Relaxed structures: Sb(0001) on BaO-ended BaTiO3(001) (cubic perovskite structure)

The metal film is strained to fit the substrate, and the learned potential PET-MAD placed it. DFT then relaxed the substrate's upper half and the film's two nearest planes, with the rest of the film rigid.

The substrate's slab alone (27 Ba, 81 O and 27 Ti atoms), relaxed in r2SCAN+rVV10:
135
Lattice="3.9824 7.9648 0 -15.9296 3.9824 0 0 0 33.6229" pbc="T T F"
O -4.084 1.927 5.5
O -0.102 1.927 5.5
O -14.001 3.88 5.5
O -10.019 3.88 5.5
O -6.037 3.88 5.5
O -2.054 3.88 5.5
O 1.928 3.88 5.5
O -12.049 5.91 5.5
O -8.066 5.91 5.5
O -4.084 5.91 5.5
O -0.102 5.91 5.5
O -10.019 7.863 5.5
O -6.037 7.863 5.5
O -2.054 7.863 5.5
O 1.928 7.863 5.5
O -12.049 9.892 5.5
O -8.066 9.892 5.5
O -4.084 9.892 5.5
Ti -5.898 2.065 5.63
Ti -1.915 2.065 5.63
Ti -13.863 6.048 5.63
Ti -9.88 6.048 5.63
Ti -5.898 6.048 5.63
Ti -1.915 6.048 5.63
Ti 2.067 6.048 5.63
Ti -9.88 10.03 5.63
Ti -5.898 10.03 5.63
Ba -15.92 3.991 7.445
Ba -11.938 3.991 7.445
Ba -7.955 3.991 7.445
Ba -3.973 3.991 7.445
Ba 0.009 3.991 7.445
Ba -11.938 7.973 7.445
Ba -7.955 7.973 7.445
Ba -3.973 7.973 7.445
Ba 0.009 7.973 7.445
O -5.986 1.978 7.501
O -2.004 1.978 7.501
O -13.951 5.961 7.501
O -9.968 5.961 7.501
O -5.986 5.961 7.501
O -2.004 5.961 7.501
O 1.979 5.961 7.501
O -9.968 9.943 7.501
O -5.986 9.943 7.501
O -7.965 1.991 9.522
Ti -5.974 1.991 9.522
O -3.982 1.991 9.522
Ti -1.991 1.991 9.522
O 0 1.991 9.522
O -13.938 3.982 9.522
O -9.956 3.982 9.522
O -5.974 3.982 9.522
O -1.991 3.982 9.522
O 1.991 3.982 9.522
Ti -13.938 5.974 9.522
O -11.947 5.974 9.522
Ti -9.956 5.974 9.522
O -7.965 5.974 9.522
Ti -5.974 5.974 9.522
O -3.982 5.974 9.522
Ti -1.991 5.974 9.522
O 0 5.974 9.522
Ti 1.991 5.974 9.522
O -9.956 7.965 9.522
O -5.974 7.965 9.522
O -1.991 7.965 9.522
O 1.991 7.965 9.522
O -11.947 9.956 9.522
Ti -9.956 9.956 9.522
O -7.965 9.956 9.522
Ti -5.974 9.956 9.522
Ba -0.003 0.004 11.468
O -5.97 1.991 11.482
O -1.987 1.991 11.482
Ba -11.951 3.987 11.468
Ba -7.968 3.987 11.468
Ba -3.986 3.987 11.468
Ba -0.003 3.987 11.468
O -13.934 5.973 11.482
O -9.952 5.973 11.482
O -5.97 5.973 11.482
O -1.987 5.973 11.482
O 1.995 5.973 11.482
Ba -11.951 7.969 11.468
Ba -7.968 7.969 11.468
Ba -3.986 7.969 11.468
Ba -0.003 7.969 11.468
O -9.952 9.956 11.482
O -5.97 9.956 11.482
O -7.947 1.989 13.526
O -3.964 1.989 13.526
O 0.018 1.989 13.527
O -13.929 3.974 13.528
O -9.946 3.974 13.528
O -5.964 3.974 13.528
O -1.982 3.975 13.528
O -11.929 5.971 13.527
O -7.946 5.971 13.528
O -3.964 5.971 13.528
O 0.019 5.972 13.528
O -13.929 7.957 13.528
O -9.946 7.956 13.528
O -5.964 7.955 13.528
O -1.982 7.954 13.528
O 2.001 7.955 13.528
O -11.928 9.954 13.527
O -7.946 9.954 13.527
Ti -6 2.014 13.551
Ti -2.018 2.014 13.551
Ti -13.966 5.996 13.551
Ti -9.984 5.996 13.551
Ti -6.001 5.996 13.551
Ti -2.019 5.996 13.55
Ti 1.964 5.996 13.55
Ti -9.983 9.978 13.55
Ti -6 9.979 13.55
Ba -0.011 0.013 15.405
O -5.963 1.984 15.443
O -1.981 1.984 15.443
Ba -11.958 3.996 15.405
Ba -7.975 3.997 15.405
Ba -3.993 3.997 15.405
Ba -0.011 3.997 15.405
O -13.928 5.966 15.443
O -9.946 5.966 15.443
O -5.963 5.965 15.443
O -1.981 5.966 15.443
O 2.002 5.966 15.443
Ba -11.958 7.979 15.405
Ba -7.975 7.979 15.405
Ba -3.993 7.978 15.405
Ba -0.011 7.978 15.405
O -9.945 9.949 15.443
O -5.963 9.949 15.443

The substrate's slab alone (27 Ba, 81 O and 27 Ti atoms), relaxed in r2SCAN+rVV10:
135
Lattice="3.9824 7.9648 0 -15.9296 3.9824 0 0 0 33.6229" pbc="T T F"
O -4.084 1.927 5.5
O -0.102 1.927 5.5
O -14.001 3.88 5.5
O -10.019 3.88 5.5
O -6.037 3.88 5.5
O -2.054 3.88 5.5
O 1.928 3.88 5.5
O -12.049 5.91 5.5
O -8.066 5.91 5.5
O -4.084 5.91 5.5
O -0.102 5.91 5.5
O -10.019 7.863 5.5
O -6.037 7.863 5.5
O -2.054 7.863 5.5
O 1.928 7.863 5.5
O -12.049 9.892 5.5
O -8.066 9.892 5.5
O -4.084 9.892 5.5
Ti -5.898 2.065 5.63
Ti -1.915 2.065 5.63
Ti -13.863 6.048 5.63
Ti -9.88 6.048 5.63
Ti -5.898 6.048 5.63
Ti -1.915 6.048 5.63
Ti 2.067 6.048 5.63
Ti -9.88 10.03 5.63
Ti -5.898 10.03 5.63
Ba -15.92 3.991 7.445
Ba -11.938 3.991 7.445
Ba -7.955 3.991 7.445
Ba -3.973 3.991 7.445
Ba 0.009 3.991 7.445
Ba -11.938 7.973 7.445
Ba -7.955 7.973 7.445
Ba -3.973 7.973 7.445
Ba 0.009 7.973 7.445
O -5.986 1.978 7.501
O -2.004 1.978 7.501
O -13.951 5.961 7.501
O -9.968 5.961 7.501
O -5.986 5.961 7.501
O -2.004 5.961 7.501
O 1.979 5.961 7.501
O -9.968 9.943 7.501
O -5.986 9.943 7.501
O -7.965 1.991 9.522
Ti -5.974 1.991 9.522
O -3.982 1.991 9.522
Ti -1.991 1.991 9.522
O 0 1.991 9.522
O -13.938 3.982 9.522
O -9.956 3.982 9.522
O -5.974 3.982 9.522
O -1.991 3.982 9.522
O 1.991 3.982 9.522
Ti -13.938 5.974 9.522
O -11.947 5.974 9.522
Ti -9.956 5.974 9.522
O -7.965 5.974 9.522
Ti -5.974 5.974 9.522
O -3.982 5.974 9.522
Ti -1.991 5.974 9.522
O 0 5.974 9.522
Ti 1.991 5.974 9.522
O -9.956 7.965 9.522
O -5.974 7.965 9.522
O -1.991 7.965 9.522
O 1.991 7.965 9.522
O -11.947 9.956 9.522
Ti -9.956 9.956 9.522
O -7.965 9.956 9.522
Ti -5.974 9.956 9.522
O -5.979 1.994 11.476
O -1.996 1.994 11.476
Ba -11.943 3.977 11.461
Ba -7.961 3.977 11.461
Ba -3.979 3.977 11.461
Ba 0.004 3.977 11.461
O -13.943 5.977 11.476
O -9.961 5.977 11.476
O -5.978 5.977 11.476
O -1.996 5.977 11.476
O 1.986 5.977 11.476
Ba -11.943 7.959 11.461
Ba -7.961 7.959 11.461
Ba -3.978 7.959 11.461
Ba 0.004 7.959 11.461
O -9.961 9.959 11.476
O -5.979 9.959 11.476
Ba -11.943 11.941 11.461
O -7.984 1.998 13.516
Ti -5.945 1.958 13.538
O -4.001 1.999 13.516
Ti -1.962 1.958 13.538
O -0.019 1.998 13.516
O -13.948 4 13.516
O -9.966 4 13.516
O -5.983 4 13.516
O -2.001 4 13.516
O 1.982 4 13.516
Ti -13.91 5.94 13.538
Ti -9.927 5.94 13.538
Ti -5.945 5.94 13.538
Ti -1.962 5.94 13.538
Ti 2.02 5.94 13.538
O -11.966 5.981 13.516
O -7.984 5.981 13.516
O -4.001 5.981 13.516
O -0.019 5.981 13.516
O -9.966 7.982 13.516
O -5.983 7.982 13.516
O -2.001 7.982 13.516
O 1.982 7.982 13.516
Ti -9.927 9.923 13.538
Ti -5.945 9.923 13.538
O -11.966 9.963 13.516
O -7.984 9.963 13.516
O -5.985 2 15.429
O -2.002 2 15.429
Ba -11.935 3.967 15.394
Ba -7.953 3.967 15.394
Ba -3.971 3.967 15.394
Ba 0.012 3.967 15.394
O -13.95 5.983 15.429
O -9.967 5.983 15.429
O -5.985 5.983 15.429
O -2.002 5.983 15.429
O 1.98 5.983 15.429
Ba -11.935 7.949 15.394
Ba -7.953 7.949 15.394
Ba -3.971 7.949 15.394
Ba 0.012 7.949 15.394
O -9.967 9.965 15.429
O -5.985 9.965 15.429
Ba -11.935 11.932 15.394

The strained film alone (48 Sb atoms), relaxed in r2SCAN+rVV10:
48
Lattice="3.9824 7.9648 0 -15.9296 3.9824 0 0 0 33.6229" pbc="T T F"
Sb -14.989 4.254 17.878
Sb -10.509 4.254 17.878
Sb -6.029 4.254 17.878
Sb -1.548 4.254 17.878
Sb -12.998 8.237 17.878
Sb -8.518 8.237 17.878
Sb -4.037 8.237 17.878
Sb 0.443 8.237 17.878
Sb -5.833 1.614 19.304
Sb -1.353 1.614 19.304
Sb -12.802 5.596 19.304
Sb -8.322 5.596 19.304
Sb -3.842 5.596 19.304
Sb 0.638 5.596 19.304
Sb -10.811 9.579 19.304
Sb -6.331 9.579 19.304
Sb -8.072 2.98 21.504
Sb -3.592 2.98 21.504
Sb 0.888 2.98 21.504
Sb -10.561 6.963 21.504
Sb -6.081 6.963 21.504
Sb -1.601 6.963 21.504
Sb 2.879 6.963 21.504
Sb -8.57 10.945 21.504
Sb -14.875 4.308 23.015
Sb -10.395 4.308 23.015
Sb -5.915 4.308 23.015
Sb -1.435 4.308 23.015
Sb -12.884 8.29 23.015
Sb -8.404 8.29 23.015
Sb -3.924 8.29 23.015
Sb 0.556 8.29 23.015
Sb -5.749 1.653 25.286
Sb -1.269 1.653 25.286
Sb -12.718 5.635 25.286
Sb -8.238 5.635 25.286
Sb -3.758 5.635 25.286
Sb 0.722 5.635 25.286
Sb -10.727 9.618 25.286
Sb -6.247 9.618 25.286
Sb -8.072 2.98 26.796
Sb -3.592 2.98 26.796
Sb 0.888 2.98 26.796
Sb -10.561 6.963 26.796
Sb -6.081 6.963 26.796
Sb -1.601 6.963 26.796
Sb 2.879 6.963 26.796
Sb -8.57 10.945 26.796
